Relaxed surfaces of SrCdMgP2 (C2/m)

Miller indices refer to the conventional cell with roughly a = 16.2 Å, b = 4.3 Å, c = 7.4 Å, beta = 117.3°. A slab's termination, or an adsorbate's site, needn't be the most stable one. Unless it was free, the lattice is the bulk crystal's, which may come from another functional.

A (111) slab (8 Cd, 8 Mg, 16 P and 8 Sr atoms), relaxed in PBEsol:
40
Lattice="8.3705 0 0 -2.2104 8.286 0 0 0 27.2875" pbc="T T F"
Mg 2.775 0.699 8.037
Cd 1.709 4.903 8.123
P 2.433 7.32 8.297
P 3.476 3.09 8.469
Sr 6.199 1.631 8.695
Sr 5.072 5.777 8.696
P 0.479 0.149 8.903
P -0.637 4.24 8.913
Mg 1.118 2.51 9.723
Cd -0.081 6.642 9.792
Cd 2.766 7.385 10.923
Mg 3.855 3.223 11.019
P 5.675 1.517 11.682
P 4.549 5.615 11.741
Sr 8.359 0.003 11.997
Sr 7.264 4.137 11.983
P 1.593 2.679 12.252
P 0.485 6.764 12.312
Cd 3.353 0.902 13.013
Mg 2.29 5.058 12.977
Cd 6.12 1.619 14.274
Mg 4.972 5.748 14.31
P 6.778 4.043 14.975
P 5.669 8.128 15.035
Sr 1.113 2.517 15.29
Sr -0.001 6.67 15.304
P 2.713 5.191 15.547
P 3.797 1.003 15.605
Mg 3.407 7.584 16.269
Cd 4.496 3.422 16.365
Cd -1.028 4.164 17.496
Mg 8.354 0.011 17.564
P 0.623 2.372 18.385
P -0.471 6.566 18.375
Sr 3.273 0.889 18.593
Sr 2.19 5.03 18.591
P 3.787 7.717 18.819
P 4.829 3.486 18.991
Cd 5.553 5.904 19.165
Mg 6.698 1.822 19.25

A (20-1) slab (4 Cd, 4 Mg, 8 P and 4 Sr atoms), relaxed in PBEsol with the first 9 atoms held:
20
Lattice="4.2952 0 0 2.1476 8.0682 0 0 0 27.289" pbc="T T F"
Mg 4.295 3.277 11.019
P 2.148 4.536 11.729
Sr 4.295 6.784 12.003
P 4.295 0.964 12.277
Mg 2.148 2.224 12.987
Cd 2.148 5.027 14.302
P 4.295 6.311 15.066
Sr 4.295 0.412 15.304
P 2.148 2.581 15.542
Cd 2.148 1.648 8.179
P 4.296 2.98 8.43
Sr 2.147 5.109 8.672
P 4.293 7.244 8.874
Cd 4.294 0.342 9.784
Cd 4.296 3.897 16.322
Mg 4.296 6.748 17.588
P 2.148 7.949 18.37
Sr 2.148 2.086 18.558
P 4.295 4.341 18.922
Mg 2.148 5.613 19.295

A (100) slab (4 Cd, 4 Mg, 8 P and 4 Sr atoms), relaxed in PBEsol:
20
Lattice="4.2952 0 0 0 7.4226 0 0 0 27.9163" pbc="T T F"
Mg 0 2.504 7.82
Cd 2.148 6.239 7.96
P 2.148 1.315 8.445
P 0 4.958 8.455
Sr 0 0.054 10.385
Sr 2.148 3.75 10.365
P 0 2.558 12.19
P 2.148 6.198 12.245
Cd 2.148 1.288 12.986
Mg 0 4.993 13.038
Cd 0 2.543 14.93
Mg 2.148 6.262 14.878
P 2.148 1.274 15.726
P 0 5.056 15.671
Sr 2.148 3.778 17.531
Sr 0 0.082 17.552
P 0 2.517 19.471
P 2.148 6.297 19.462
Cd 0 5.015 19.957
Mg 2.148 1.327 20.097
